Relaxed structures from a DFT study of an adatom of Ti on free-standing monolayer InSe

They can include metastable forms and reference structures, such as a clean host or a free molecule. Learned potentials proposed many of the starting structures, and made any amorphous part.

A slab (In72Se72Ti, charge -1, net moment 3 μB), relaxed in HSE06:
145
Lattice="24.2335 0 0 -12.1167 20.9868 0 0 0 21" pbc="T T F"
Se -9.953 19.739 7.383
Se 0.022 2.334 7.638
Se 10.098 12.81 7.649
Se -8.047 16.284 7.612
Se -4.019 16.312 7.645
Se -6.017 19.819 7.624
Se 10.067 19.783 7.566
Se 8.081 2.34 7.672
Se 12.135 2.333 7.693
Se 16.181 2.327 7.711
Se 4.012 2.36 7.719
Se 6.064 5.829 7.671
Se 10.108 5.825 7.679
Se 14.151 5.819 7.695
Se 18.195 5.811 7.71
Se -4.027 9.316 7.685
Se 0.004 9.316 7.697
Se 4.034 9.322 7.671
Se 8.08 9.32 7.672
Se 12.125 9.313 7.672
Se 16.168 9.306 7.686
Se -6.047 12.807 7.658
Se -2.012 12.815 7.676
Se 2.02 12.82 7.683
Se 6.051 12.818 7.66
Se 14.139 12.809 7.652
Se 0.009 16.322 7.675
Se 4.04 16.322 7.682
Se 8.074 16.315 7.712
Se 12.097 16.317 7.667
Se -2.004 19.824 7.666
Se 2.03 19.82 7.685
Se 6.082 19.824 7.742
Se 20.267 2.299 7.82
Se -2.001 5.804 7.759
Se 2.016 5.801 7.776
In -11.974 20.844 8.693
In -10.063 17.509 8.815
In -8.086 20.945 8.835
In 8.086 0.001 8.914
In 6.064 3.503 8.938
In 10.101 3.494 8.934
In 4.062 7.001 8.942
In 8.082 6.989 8.928
In 12.124 6.989 8.936
In -6.049 10.488 8.93
In -2.014 10.491 8.943
In 2.024 10.489 8.941
In 6.057 10.488 8.918
In 10.103 10.487 8.918
In 14.142 10.486 8.922
In -8.071 13.978 8.9
In -4.037 13.989 8.913
In 0.001 13.991 8.931
In 4.042 13.986 8.93
In 8.08 13.961 8.916
In 12.118 13.978 8.905
In -6.05 17.483 8.874
In -2.018 17.489 8.916
In 2.022 17.486 8.938
In 10.101 17.524 8.924
In 0.006 20.982 8.935
In -1.915 3.468 9.016
In 1.972 3.45 9.018
In 14.15 3.494 8.956
In 18.207 3.481 8.954
In -4.031 6.998 8.961
In 0.006 7.009 8.996
In 16.168 6.983 8.953
In 6.05 17.473 8.962
In 8.155 20.914 8.988
In 4.038 20.98 8.957
In 24.074 0.1 11.462
In -10.117 17.559 11.621
In -8.15 20.973 11.642
In 8.048 0.005 11.713
In 6.055 3.505 11.736
In 10.094 3.494 11.737
In 4.079 7.037 11.735
In 8.084 6.992 11.731
In 12.121 6.993 11.737
In -6.067 10.52 11.731
In -2.025 10.513 11.747
In 2.024 10.505 11.744
In 6.063 10.498 11.72
In 10.105 10.491 11.72
In 14.139 10.496 11.725
In -4.054 14.008 11.715
In -0.01 14 11.731
In 4.036 13.987 11.733
In 8.072 13.951 11.71
In 12.115 13.987 11.703
In 16.138 14.014 11.699
In -6.08 17.501 11.676
In -2.039 17.496 11.718
In 2.005 17.488 11.742
In -0.025 20.983 11.736
In 14.141 3.495 11.76
In 18.159 3.513 11.759
In -1.839 3.553 11.83
In -4.052 7.04 11.754
In 0.004 7.04 11.795
In 16.161 6.994 11.758
In 6.033 17.465 11.761
In 10.078 17.507 11.755
In 8.106 20.832 11.802
In 3.999 20.981 11.752
In 1.962 3.517 11.86
Se -10.226 19.887 12.834
Se 12.142 16.337 12.915
Se -8.121 16.363 12.911
Se -6.117 19.833 12.921
Se 4.04 2.297 12.955
Se 8.072 2.327 12.984
Se 12.114 2.326 12.995
Se 16.169 2.325 13.023
Se 6.072 5.833 12.998
Se 10.103 5.828 12.989
Se 14.138 5.831 13.005
Se 18.187 5.827 13.025
Se -2.054 5.916 13.031
Se 2.072 5.909 13.002
Se 8.084 9.33 12.973
Se 12.122 9.328 12.981
Se 16.158 9.336 12.989
Se -4.058 9.37 13.005
Se -0.001 9.378 13.023
Se 4.053 9.358 12.999
Se 2.011 12.839 12.988
Se 6.054 12.817 12.986
Se 10.105 12.82 12.973
Se 14.136 12.834 12.966
Se -6.08 12.857 12.97
Se -2.038 12.851 12.984
Se -4.07 16.342 12.958
Se -0.024 16.331 12.983
Se 4.012 16.307 13.006
Se 8.066 16.268 12.961
Se -2.054 19.824 12.977
Se 1.982 19.817 13.004
Se 5.983 19.802 13.013
Se 20.251 2.286 13.104
Ti 22.521 1.043 13.481
Se 9.769 19.545 13.466
Se 0.063 2.864 13.617

A slab (In72Se72Ti, charge -1, net moment 1 μB), relaxed in HSE06:
145
Lattice="24.2335 0 0 -12.1167 20.9868 0 0 0 21" pbc="T T F"
Se 0.015 2.36 6.879
Se 20.174 2.362 6.88
Se -10.009 19.756 6.867
Se 5.966 19.756 6.87
Se 4.047 2.346 7.007
Se 16.144 2.345 7.009
Se 8.082 2.35 7.012
Se 12.11 2.35 7.012
Se -2.021 5.848 6.985
Se 2.036 5.834 7.045
Se 18.154 5.834 7.046
Se 6.07 5.858 7.043
Se 14.122 5.857 7.044
Se -4.049 9.324 7.033
Se 0.007 9.325 7.032
Se -6.071 12.815 7.046
Se -2.02 12.806 7.033
Se 2.03 12.816 7.046
Se -8.081 16.304 7.033
Se -4.035 16.299 7.014
Se -0.005 16.3 7.015
Se 4.04 16.306 7.034
Se -6.019 19.802 6.977
Se -2.02 19.811 6.985
Se 1.977 19.803 6.979
Se 10.095 19.847 6.992
Se 10.096 5.865 7.05
Se 4.06 9.345 7.069
Se 16.131 9.345 7.07
Se 8.089 9.371 7.088
Se 12.103 9.371 7.088
Se 6.095 12.872 7.099
Se 10.096 12.887 7.114
Se 14.096 12.872 7.098
Se 8.174 16.432 7.25
Se 12.017 16.433 7.252
In 20.093 0 8.135
In 22.213 3.462 8.15
In -12.019 20.984 8.137
In 8.087 0 8.243
In 12.104 0 8.244
In 1.979 3.461 8.229
In 18.211 3.462 8.232
In -8.077 20.953 8.191
In 4.034 20.954 8.196
In 6.059 3.509 8.269
In 10.096 3.517 8.275
In 14.132 3.509 8.271
In -0.006 6.986 8.27
In 4.047 7.006 8.308
In 8.079 7.028 8.313
In 12.113 7.028 8.314
In 16.144 7.006 8.31
In 20.198 6.985 8.271
In -2.021 10.477 8.287
In 2.019 10.491 8.302
In 6.067 10.539 8.337
In 14.124 10.54 8.338
In 18.172 10.49 8.303
In -8.082 13.999 8.318
In -4.042 13.977 8.283
In 0.001 13.978 8.283
In 4.04 14 8.318
In -10.073 17.527 8.316
In -6.058 17.479 8.258
In -2.021 17.484 8.255
In 2.017 17.48 8.26
In 6.033 17.526 8.317
In 10.096 10.561 8.353
In 8.096 14.066 8.401
In 12.096 14.067 8.402
In 10.094 17.739 8.67
In 8.019 20.624 10.91
In 12.174 20.613 10.914
In 8.098 -0.001 11.038
In 12.093 -0.001 11.04
In 1.988 3.387 11.041
In 18.203 3.386 11.044
In 22.213 3.462 10.951
In -8.028 20.951 10.988
In 3.986 20.95 10.992
In 6.054 3.504 11.066
In 10.095 3.514 11.073
In 14.136 3.504 11.068
In -0.006 6.955 11.067
In 4.026 6.971 11.106
In 8.075 7.023 11.112
In 12.117 7.023 11.113
In 16.166 6.971 11.108
In 20.199 6.953 11.068
In -2.021 10.457 11.087
In 2.011 10.473 11.101
In 6.059 10.533 11.137
In 14.133 10.533 11.138
In 18.181 10.472 11.101
In -8.07 13.986 11.117
In -4.037 13.97 11.082
In -0.004 13.97 11.082
In 4.029 13.987 11.116
In -10.058 17.483 11.124
In -6.043 17.478 11.059
In -2.02 17.482 11.054
In 2.003 17.479 11.061
In 6.019 17.487 11.125
In 10.096 10.569 11.154
In 8.102 14.123 11.194
In 12.09 14.125 11.195
In 10.096 18.272 11.562
Se -0.118 2.164 12.246
Se 20.309 2.167 12.249
Se 4.037 2.293 12.282
Se 8.076 2.329 12.308
Se 12.114 2.329 12.309
Se 16.153 2.293 12.285
Se 1.994 5.74 12.304
Se 18.198 5.74 12.306
Se -2.02 5.756 12.29
Se 6.059 5.821 12.349
Se 10.095 5.836 12.349
Se -4.035 9.279 12.338
Se -0.005 9.28 12.338
Se -2.02 12.793 12.333
Se -4.024 16.309 12.317
Se -0.017 16.31 12.317
Se -9.95 19.83 12.327
Se -6.011 19.82 12.291
Se -2.021 19.816 12.309
Se 1.969 19.82 12.294
Se 5.913 19.833 12.327
Se 14.132 5.821 12.351
Se 4.03 9.309 12.355
Se 8.077 9.347 12.378
Se 12.114 9.347 12.379
Se 16.162 9.31 12.356
Se -6.04 12.8 12.353
Se 2 12.801 12.353
Se 6.055 12.862 12.386
Se 10.096 12.879 12.436
Se 14.137 12.862 12.388
Se -8.019 16.311 12.359
Se 3.981 16.313 12.357
Se 8.076 16.461 12.378
Se 12.118 16.463 12.381
Ti 22.212 0.121 12.713
Se 10.09 19.286 14.133

A slab (In72Se72Ti, charge +2, net moment 2 μB), relaxed in rev-vdW-DF2:
145
Lattice="24.2958 0 0 -12.1479 21.0408 0 0 0 21" pbc="T T F"
Se 0.001 2.407 7.241
Se -8.038 16.33 7.241
Se 8.04 16.33 7.239
Se 12.148 16.328 7.199
Se -10.091 19.89 7.199
Se 10.092 19.89 7.199
Se 8.106 2.342 7.335
Se 12.149 2.34 7.336
Se 16.192 2.342 7.335
Se 4.063 2.359 7.316
Se 20.235 2.359 7.317
Se 6.08 5.847 7.33
Se 10.126 5.844 7.336
Se 14.172 5.844 7.337
Se 18.218 5.847 7.331
Se -2.029 5.862 7.313
Se 2.031 5.862 7.313
Se 8.1 9.346 7.33
Se 12.149 9.344 7.335
Se 16.198 9.346 7.331
Se -4.049 9.351 7.321
Se 0.001 9.356 7.315
Se 4.051 9.351 7.321
Se -6.061 12.845 7.313
Se 6.063 12.845 7.312
Se 10.113 12.837 7.317
Se 14.185 12.837 7.317
Se -2.02 12.856 7.315
Se 2.022 12.856 7.315
Se -4.031 16.361 7.313
Se 0.001 16.366 7.32
Se 4.033 16.361 7.312
Se -6.048 19.872 7.316
Se -2.019 19.875 7.33
Se 2.022 19.875 7.33
Se 6.051 19.873 7.317
In 0 0.035 8.386
In -10.092 17.516 8.386
In 10.093 17.516 8.388
In 4.063 0.007 8.527
In 20.236 0.007 8.528
In 12.149 14.013 8.528
In 8.124 0.012 8.624
In 12.149 0.006 8.626
In 16.174 0.012 8.624
In -2.028 3.534 8.586
In 2.03 3.534 8.586
In 6.098 3.522 8.624
In 10.133 3.512 8.631
In 14.165 3.512 8.631
In 18.2 3.522 8.625
In -4.055 7.022 8.617
In 0.001 7.028 8.606
In 4.057 7.022 8.616
In 8.105 7.011 8.627
In 12.149 7.004 8.631
In 16.193 7.011 8.627
In -6.069 10.511 8.617
In -2.022 10.521 8.61
In 2.024 10.521 8.61
In 6.071 10.511 8.616
In 10.122 10.493 8.625
In 14.176 10.493 8.625
In -8.076 14.01 8.586
In -4.036 14.02 8.606
In 0.001 14.026 8.609
In 4.038 14.02 8.605
In 8.078 14.01 8.585
In -6.047 17.524 8.585
In -2.013 17.535 8.616
In 2.015 17.535 8.616
In 6.049 17.523 8.585
In -0.002 0.125 11.186
In -10.015 17.469 11.185
In 10.017 17.472 11.187
In 4.215 0.095 11.348
In 20.084 0.096 11.35
In 8.136 0.013 11.435
In 12.149 0.006 11.436
In 16.163 0.013 11.435
In -2.034 3.537 11.395
In 2.036 3.537 11.395
In 6.104 3.532 11.435
In 10.133 3.512 11.44
In 14.165 3.512 11.441
In 18.194 3.532 11.436
In -4.052 7.022 11.425
In 0.001 7.026 11.414
In 4.054 7.023 11.424
In 8.105 7.011 11.436
In 12.149 7.003 11.441
In 16.193 7.011 11.437
In -6.067 10.513 11.425
In -2.021 10.522 11.419
In 2.024 10.522 11.418
In 6.069 10.513 11.424
In 10.117 10.483 11.435
In 14.181 10.483 11.436
In 12.15 13.837 11.35
In -8.076 14.003 11.395
In -4.038 14.021 11.414
In 0.001 14.025 11.418
In 4.04 14.021 11.413
In 8.079 14.004 11.394
In -6.042 17.528 11.394
In -2.014 17.533 11.424
In 2.016 17.533 11.424
In 6.044 17.527 11.394
Se 12.148 16.456 12.557
Se -10.199 19.827 12.553
Se 10.202 19.826 12.559
Se 0.001 2.313 12.662
Se 4.04 2.343 12.713
Se 8.101 2.339 12.734
Se 12.149 2.336 12.735
Se 16.197 2.339 12.734
Se 20.257 2.343 12.713
Se -2.02 5.841 12.71
Se 2.022 5.841 12.709
Se 10.123 5.845 12.735
Se 14.175 5.845 12.736
Se 6.071 5.851 12.731
Se 18.227 5.851 12.731
Se 12.149 9.35 12.735
Se -4.044 9.354 12.72
Se 0.001 9.351 12.713
Se 4.046 9.354 12.719
Se 8.092 9.352 12.73
Se 16.206 9.352 12.731
Se -6.074 12.863 12.71
Se -2.024 12.859 12.713
Se 2.026 12.859 12.713
Se 6.076 12.863 12.709
Se 10.115 12.865 12.713
Se 14.184 12.864 12.714
Se -8.119 16.377 12.661
Se -4.053 16.364 12.709
Se 0.001 16.361 12.719
Se 4.055 16.364 12.709
Se 8.12 16.377 12.661
Se -6.074 19.861 12.713
Se -2.02 19.865 12.73
Se 2.022 19.865 12.73
Se 6.076 19.861 12.712
Ti 12.154 18.705 13.801

A slab (In72Se72Ti, charge +1, net moment 1 μB), relaxed in rev-vdW-DF2:
145
Lattice="24.2958 0 0 -12.1479 21.0408 0 0 0 21" pbc="T T F"
Se -9.999 19.8 7.481
Se 0.023 2.359 7.61
Se 10.109 19.837 7.598
Se 8.108 2.343 7.716
Se 12.161 2.338 7.733
Se 16.2 2.332 7.731
Se 20.286 2.315 7.743
Se 4.05 2.357 7.726
Se 6.087 5.847 7.712
Se 10.134 5.843 7.727
Se 14.181 5.84 7.737
Se 18.229 5.845 7.731
Se -2.015 5.862 7.731
Se 8.105 9.348 7.724
Se 12.155 9.342 7.727
Se 16.204 9.339 7.733
Se -4.044 9.357 7.718
Se 0.005 9.357 7.723
Se 4.051 9.354 7.716
Se -6.068 12.848 7.711
Se 10.127 12.845 7.711
Se 14.174 12.846 7.714
Se -2.019 12.855 7.719
Se 2.027 12.856 7.724
Se 6.072 12.853 7.715
Se -8.073 16.332 7.672
Se -4.032 16.355 7.697
Se 0.005 16.362 7.719
Se 4.045 16.357 7.722
Se 12.136 16.351 7.718
Se -6.034 19.866 7.673
Se -2.014 19.872 7.711
Se 2.022 19.865 7.718
Se 6.063 19.855 7.729
Se 2.031 5.844 7.765
Se 8.096 16.355 7.755
In -12.023 20.957 8.759
In -1.956 3.504 8.947
In -10.089 17.543 8.92
In -8.091 21.005 8.921
In 8.135 20.981 8.945
In 8.109 -0.001 8.998
In 2 3.481 8.987
In 6.093 3.517 9.008
In 10.129 3.507 9.017
In 14.171 3.51 9.029
In 18.241 3.496 8.955
In -4.048 7.034 9.012
In 0.008 7.04 9.028
In 4.082 7.026 9.013
In 8.109 7.012 9.014
In 12.15 7.012 9.024
In 16.194 7.013 9.029
In -6.07 10.524 9.013
In -2.02 10.527 9.015
In 2.033 10.522 9.015
In 6.078 10.517 9.009
In 10.13 10.512 9.014
In 14.175 10.515 9.016
In -8.092 14.017 8.997
In -4.047 14.026 9.001
In 0.001 14.026 9.012
In 4.051 14.018 9.015
In 8.103 13.992 9.011
In 12.15 14.005 9.006
In -6.062 17.527 8.967
In -2.023 17.533 9.002
In 2.021 17.527 9.015
In 6.055 17.512 9.024
In 10.13 17.56 8.971
In -0.002 21.035 9.014
In 4.032 21.029 9.011
In 24.175 0.075 11.548
In -10.13 17.582 11.73
In -8.143 21.025 11.731
In 8.076 0.002 11.804
In 2.067 3.535 11.824
In 6.092 3.518 11.814
In 10.127 3.507 11.825
In 14.171 3.512 11.839
In 18.156 3.547 11.77
In -1.953 3.628 11.76
In 4.09 7.043 11.815
In 8.109 7.012 11.823
In 12.15 7.013 11.831
In 16.193 7.013 11.839
In -4.069 7.067 11.812
In 0.01 7.056 11.832
In -6.083 10.547 11.82
In -2.027 10.537 11.824
In 2.031 10.529 11.824
In 6.079 10.519 11.818
In 10.131 10.513 11.822
In 14.175 10.517 11.824
In -8.11 14.047 11.803
In -4.059 14.039 11.809
In -0.006 14.032 11.819
In 4.046 14.019 11.823
In 8.095 13.982 11.814
In 12.149 14.007 11.812
In -6.084 17.541 11.775
In -2.038 17.537 11.809
In 2.01 17.529 11.824
In 6.046 17.505 11.828
In 10.126 17.478 11.807
In 8.029 20.922 11.758
In -0.026 21.036 11.82
In 3.994 21.033 11.812
Se -10.252 19.946 12.958
Se 4.053 2.308 13.072
Se 8.098 2.333 13.108
Se 12.155 2.332 13.118
Se 16.23 2.329 13.122
Se 6.083 5.844 13.119
Se 10.129 5.841 13.12
Se 14.178 5.842 13.132
Se 18.247 5.823 13.122
Se -2.053 5.901 13.11
Se 2.052 5.874 13.09
Se 12.155 9.349 13.119
Se 16.207 9.35 13.118
Se -4.061 9.38 13.12
Se 0 9.375 13.126
Se 4.055 9.363 13.119
Se 8.103 9.35 13.11
Se -6.089 12.884 13.104
Se -2.036 12.872 13.109
Se 2.018 12.863 13.114
Se 6.069 12.851 13.118
Se 10.13 12.852 13.116
Se 14.177 12.861 13.107
Se 8.093 16.333 13.086
Se -8.133 16.406 13.057
Se -4.072 16.379 13.091
Se -0.016 16.37 13.109
Se 4.032 16.356 13.124
Se 12.176 16.378 13.068
Se -6.127 19.882 13.058
Se -2.054 19.873 13.105
Se 1.996 19.869 13.12
Se 6.013 19.868 13.107
Se 20.365 2.269 13.16
Ti 22.577 1.004 13.519
Se 0.003 2.752 13.499
Se 9.79 19.673 13.47

A slab (In72Se72Ti), relaxed in rev-vdW-DF2:
145
Lattice="24.2958 0 0 -12.1479 21.0408 0 0 0 21" pbc="T T F"
Se 0.01 2.385 6.916
Se 20.235 2.387 6.913
Se -10.017 19.796 6.904
Se 5.967 19.796 6.905
Se 10.122 19.866 6.959
Se 4.071 2.348 7.069
Se 8.107 2.349 7.098
Se 12.14 2.349 7.098
Se 16.175 2.348 7.069
Se -2.025 5.856 7.082
Se 2.045 5.866 7.117
Se 6.089 5.871 7.128
Se 10.123 5.874 7.14
Se 14.158 5.871 7.128
Se 18.201 5.866 7.118
Se -4.056 9.348 7.121
Se 0.006 9.349 7.121
Se -6.082 12.843 7.133
Se -2.025 12.835 7.122
Se 2.033 12.843 7.133
Se -8.088 16.334 7.093
Se -4.041 16.336 7.097
Se -0.008 16.336 7.098
Se 4.039 16.335 7.094
Se -6.029 19.849 7.054
Se 1.979 19.849 7.055
Se -2.024 19.86 7.078
Se 4.072 9.369 7.158
Se 8.11 9.388 7.176
Se 12.136 9.388 7.176
Se 16.174 9.369 7.159
Se 6.108 12.897 7.178
Se 10.123 12.904 7.185
Se 14.138 12.897 7.178
Se 8.187 16.454 7.288
Se 12.059 16.455 7.288
In -12.058 21.029 8.12
In 8.008 21.031 8.119
In 1.996 3.479 8.29
In 18.25 3.478 8.289
In 22.27 3.463 8.254
In -8.09 21.004 8.289
In 4.04 21.004 8.29
In 6.084 3.517 8.385
In 10.123 3.52 8.4
In 14.162 3.517 8.386
In -4.046 7.01 8.392
In -0.003 7.01 8.392
In 4.067 7.025 8.43
In 8.104 7.04 8.439
In 12.143 7.04 8.44
In 16.179 7.026 8.43
In -2.025 10.505 8.415
In 2.025 10.516 8.429
In 18.221 10.515 8.429
In -8.096 14.03 8.432
In -4.049 14.011 8.408
In 0 14.011 8.408
In 4.047 14.03 8.432
In -6.068 17.519 8.369
In -2.025 17.524 8.379
In 2.019 17.519 8.37
In -10.085 17.559 8.385
In 6.036 17.558 8.386
In -4.039 21.036 8.369
In -0.011 21.036 8.369
In 6.085 10.559 8.462
In 10.123 10.573 8.475
In 14.161 10.559 8.462
In 8.118 14.084 8.497
In 12.129 14.085 8.497
In 10.122 17.768 8.67
In 8.112 20.738 10.899
In 12.134 20.734 10.9
In 2.032 3.405 11.113
In 18.216 3.403 11.113
In 22.269 3.473 11.075
In -8.075 21.002 11.094
In 4.025 21.002 11.095
In 6.079 3.509 11.191
In 10.123 3.516 11.208
In 14.168 3.509 11.192
In -0.001 6.971 11.195
In 4.044 6.985 11.237
In 8.099 7.035 11.247
In 12.148 7.035 11.247
In 16.203 6.985 11.237
In 20.247 6.971 11.196
In -2.025 10.482 11.223
In 2.019 10.499 11.235
In 18.228 10.499 11.235
In -8.094 14.026 11.238
In -4.048 14.005 11.215
In -0.002 14.005 11.215
In 4.045 14.027 11.238
In -10.083 17.54 11.196
In -6.063 17.519 11.178
In -2.024 17.523 11.186
In 2.014 17.519 11.179
In 6.035 17.54 11.197
In -4.038 21.034 11.173
In -0.011 21.034 11.174
In 6.08 10.558 11.271
In 10.123 10.583 11.284
In 14.167 10.558 11.271
In 8.138 14.145 11.299
In 12.109 14.145 11.298
In 10.124 18.201 11.589
Se 4.039 2.288 12.43
Se 16.207 2.288 12.43
Se -10.094 19.91 12.401
Se -6.066 19.87 12.444
Se 2.017 19.87 12.445
Se 6.046 19.912 12.401
Se -0.113 2.152 12.454
Se 20.358 2.154 12.459
Se 8.095 2.327 12.478
Se 12.152 2.328 12.478
Se -2.024 5.747 12.454
Se 1.996 5.726 12.457
Se 18.251 5.725 12.456
Se 6.075 5.827 12.517
Se 10.123 5.843 12.52
Se 14.172 5.827 12.518
Se -4.046 9.293 12.509
Se -0.004 9.293 12.509
Se 4.043 9.329 12.524
Se 16.204 9.329 12.524
Se 8.1 9.368 12.55
Se 12.147 9.368 12.55
Se -6.065 12.838 12.518
Se -2.025 12.825 12.503
Se 2.016 12.838 12.518
Se 6.086 12.911 12.544
Se 14.16 12.911 12.543
Se -8.07 16.371 12.505
Se -4.043 16.355 12.482
Se -0.006 16.355 12.482
Se 4.022 16.372 12.506
Se 8.118 16.533 12.508
Se 12.13 16.533 12.507
Se -2.025 19.865 12.474
Se 10.124 12.914 12.598
Ti 22.271 0.356 12.698
Se 10.121 19.582 14.096

A slab (In72Se72Ti, charge -1, net moment 1 μB), relaxed in rev-vdW-DF2:
145
Lattice="24.2958 0 0 -12.1479 21.0408 0 0 0 21" pbc="T T F"
Se 0.015 2.463 6.877
Se -7.983 16.316 6.879
Se 12.124 16.34 6.888
Se -10.119 19.875 6.925
Se 10.089 19.864 6.887
Se 20.229 2.36 7.031
Se -2.025 5.898 7.02
Se -4.037 9.359 7.044
Se -6.029 12.832 7.021
Se 14.184 12.833 7.032
Se 12.109 2.329 7.144
Se 16.167 2.338 7.094
Se 6.057 5.792 7.147
Se 10.096 5.816 7.144
Se 14.148 5.831 7.108
Se 18.21 5.848 7.062
Se 2.049 5.868 7.063
Se 8.096 9.322 7.128
Se 12.133 9.326 7.095
Se 16.194 9.34 7.063
Se 0.023 9.374 7.065
Se 4.069 9.352 7.101
Se 10.112 12.829 7.083
Se -1.994 12.868 7.065
Se 2.046 12.871 7.091
Se 6.084 12.857 7.091
Se -4.018 16.374 7.064
Se 0.011 16.382 7.101
Se 4.053 16.374 7.091
Se 8.101 16.366 7.06
Se -2.078 19.883 7.147
Se 1.998 19.884 7.127
Se 6.043 19.876 7.082
Se 8.057 2.314 7.155
Se 4.015 2.212 7.253
Se -6.2 19.904 7.254
In -0.029 0.083 8.098
In -10.067 17.468 8.1
In 10.175 17.564 8.234
In -1.998 3.535 8.256
In -4.05 7.026 8.334
In 0.012 7.027 8.336
In -6.064 10.514 8.335
In -2.014 10.526 8.345
In -8.061 14.037 8.257
In -4.032 14.031 8.337
In 12.162 14.064 8.253
In 8.137 21.035 8.252
In 16.18 0.01 8.398
In 1.987 3.526 8.355
In 10.076 3.48 8.443
In 14.147 3.498 8.406
In 18.209 3.513 8.35
In 4.048 7.015 8.4
In 8.071 6.984 8.431
In 12.127 6.997 8.406
In 16.188 7.008 8.366
In 2.041 10.53 8.375
In 6.082 10.525 8.398
In 10.124 10.501 8.399
In 14.171 10.507 8.351
In 0.016 14.036 8.376
In 4.065 14.036 8.384
In 8.105 14.034 8.364
In -6.076 17.492 8.356
In -2.024 17.532 8.401
In 2.032 17.538 8.398
In 6.083 17.536 8.364
In -0.04 21.031 8.431
In 6.029 3.458 8.466
In -4.114 21.026 8.465
In -8.304 20.922 8.647
In 0.29 0.146 10.876
In -9.85 17.711 10.879
In 20.348 0.057 11.081
In -2.002 3.546 11.063
In -4.048 7.027 11.141
In 0.009 7.03 11.147
In -6.062 10.515 11.141
In -8.053 14.027 11.064
In -4.03 14.026 11.148
In 12.248 14.087 11.083
In 10.166 17.559 11.061
In 16.228 0.009 11.208
In 2.002 3.537 11.169
In 14.154 3.496 11.216
In 18.22 3.513 11.159
In 4.049 7.018 11.208
In 8.068 6.988 11.243
In 12.129 7.003 11.216
In 16.191 7.01 11.177
In -2.014 10.526 11.154
In 2.045 10.534 11.184
In 6.093 10.539 11.206
In 10.147 10.543 11.209
In 14.176 10.515 11.16
In 0.022 14.038 11.185
In 4.086 14.048 11.195
In 8.141 14.054 11.17
In -6.059 17.499 11.17
In -2.02 17.531 11.208
In 2.05 17.541 11.206
In 6.118 17.558 11.17
In -0.038 21.027 11.242
In 5.984 3.406 11.269
In 10.066 3.474 11.255
In -4.181 21.013 11.269
In -8.709 20.689 11.569
Se -0.048 2.35 12.375
Se 20.296 2.358 12.396
Se 18.235 5.849 12.447
Se -2.026 5.853 12.411
Se -4.042 9.355 12.44
Se 0.007 9.362 12.45
Se 16.208 9.361 12.447
Se -6.067 12.852 12.412
Se 10.219 12.947 12.425
Se 14.214 12.891 12.398
Se -8.111 16.316 12.378
Se 8.188 16.417 12.431
Se 12.281 16.577 12.439
Se 6.198 19.911 12.424
Se 10.373 19.882 12.439
Se 3.907 2.225 12.477
Se 12.132 2.332 12.519
Se 16.214 2.349 12.485
Se 6.031 5.801 12.512
Se 10.11 5.834 12.519
Se 14.174 5.846 12.488
Se 2.007 5.866 12.474
Se 4.064 9.369 12.487
Se 8.115 9.366 12.494
Se 12.166 9.36 12.485
Se -2.011 12.858 12.45
Se 2.054 12.875 12.473
Se 6.126 12.893 12.481
Se -4.039 16.339 12.475
Se 0.023 16.369 12.487
Se 4.105 16.393 12.481
Se -6.242 19.806 12.477
Se -2.084 19.857 12.512
Se 2.046 19.879 12.493
Se 8.046 2.308 12.567
Ti 12.869 19.119 12.695
Se -9.875 20.009 14.123
